Relaxed structures: Ca2GaGe

In Ca2GaGe, every Ca atom was replaced by Mg, Sr or Y. Each began in the structure of Ca2GaGe, and the atoms and the lattice relaxed within its symmetry.

Ca2GaGe (Amm2), relaxed in r2SCAN (our DFT code):
{"group": "Amm2", "cell": {"a": 4.134, "b": 4.442, "c": 11.045}, "sites": [["Ca", "2a", 0, 0, 0.9993], ["Ca", "2b", 0.5, 0, 0.7201], ["Ga", "2a", 0, 0, 0.2912], ["Ge", "2b", 0.5, 0, 0.4319]]}

Ca2GaGe (Amm2), relaxed in SCAN (VASP):
{"group": "Amm2", "cell": {"a": 4.138, "b": 4.432, "c": 11.05}, "sites": [["Ca", "2a", 0, 0, 0.9988], ["Ca", "2b", 0.5, 0, 0.7199], ["Ga", "2a", 0, 0, 0.2916], ["Ge", "2b", 0.5, 0, 0.4324]]}

Mg2GaGe (Amm2), relaxed in PBEsol (our DFT code):
{"group": "Amm2", "cell": {"a": 3.973, "b": 4.096, "c": 9.642}, "sites": [["Ga", "2a", 0, 0, 0.2776], ["Ge", "2b", 0.5, 0, 0.4429], ["Mg", "2a", 0, 0, 0.9976], ["Mg", "2b", 0.5, 0, 0.7246]]}

Mg2GaGe (Amm2), relaxed in SCAN (VASP):
{"group": "Amm2", "cell": {"a": 3.975, "b": 4.098, "c": 9.574}, "sites": [["Ga", "2a", 0, 0, 0.2777], ["Ge", "2b", 0.5, 0, 0.443], ["Mg", "2a", 0, 0, 0.9967], ["Mg", "2b", 0.5, 0, 0.7252]]}

Sr2GaGe (Amm2), relaxed in PBEsol (our DFT code):
{"group": "Amm2", "cell": {"a": 4.249, "b": 4.656, "c": 11.707}, "sites": [["Ga", "2a", 0, 0, 0.296], ["Ge", "2b", 0.5, 0, 0.4276], ["Sr", "2a", 0, 0, 0.9995], ["Sr", "2b", 0.5, 0, 0.7195]]}

Sr2GaGe (Amm2), relaxed in SCAN (VASP):
{"group": "Amm2", "cell": {"a": 4.282, "b": 4.693, "c": 11.811}, "sites": [["Ga", "2a", 0, 0, 0.2971], ["Ge", "2b", 0.5, 0, 0.4276], ["Sr", "2a", 0, 0, 0.9983], ["Sr", "2b", 0.5, 0, 0.7196]]}

Y2GaGe (Amm2), relaxed in PBEsol (our DFT code):
{"group": "Amm2", "cell": {"a": 3.951, "b": 4.271, "c": 10.68}, "sites": [["Ga", "2a", 0, 0, 0.2818], ["Ge", "2b", 0.5, 0, 0.4391], ["Y", "2a", 0, 0, 0.0008], ["Y", "2b", 0.5, 0, 0.7209]]}

Y2GaGe (Amm2), relaxed in SCAN (VASP):
{"group": "Amm2", "cell": {"a": 3.975, "b": 4.301, "c": 10.744}, "sites": [["Ga", "2a", 0, 0, 0.2817], ["Ge", "2b", 0.5, 0, 0.4385], ["Y", "2a", 0, 0, 0.0009], ["Y", "2b", 0.5, 0, 0.7216]]}

Sr2GaGe (Amm2), held on the lattice of Ca2GaGe, relaxed in r2SCAN (our DFT code):
{"group": "Amm2", "cell": {"a": 4.134, "b": 4.443, "c": 11.044}, "sites": [["Ga", "2a", 0, 0, 0.2943], ["Ge", "2b", 0.5, 0, 0.4289], ["Sr", "2a", 0, 0, 0.0031], ["Sr", "2b", 0.5, 0, 0.7163]]}

Sr2GaGe (Amm2), held on the lattice of Ca2GaGe, relaxed in PBEsol (our DFT code):
{"group": "Amm2", "cell": {"a": 4.104, "b": 4.392, "c": 10.967}, "sites": [["Ga", "2a", 0, 0, 0.2939], ["Ge", "2b", 0.5, 0, 0.4294], ["Sr", "2a", 0, 0, 0.0035], ["Sr", "2b", 0.5, 0, 0.7159]]}

Sr2GaGe (Amm2), held on the lattice of Ca2GaGe, relaxed in SCAN (VASP):
{"group": "Amm2", "cell": {"a": 4.138, "b": 4.432, "c": 11.05}, "sites": [["Ga", "2a", 0, 0, 0.2939], ["Ge", "2b", 0.5, 0, 0.4286], ["Sr", "2a", 0, 0, 0.0033], ["Sr", "2b", 0.5, 0, 0.7169]]}
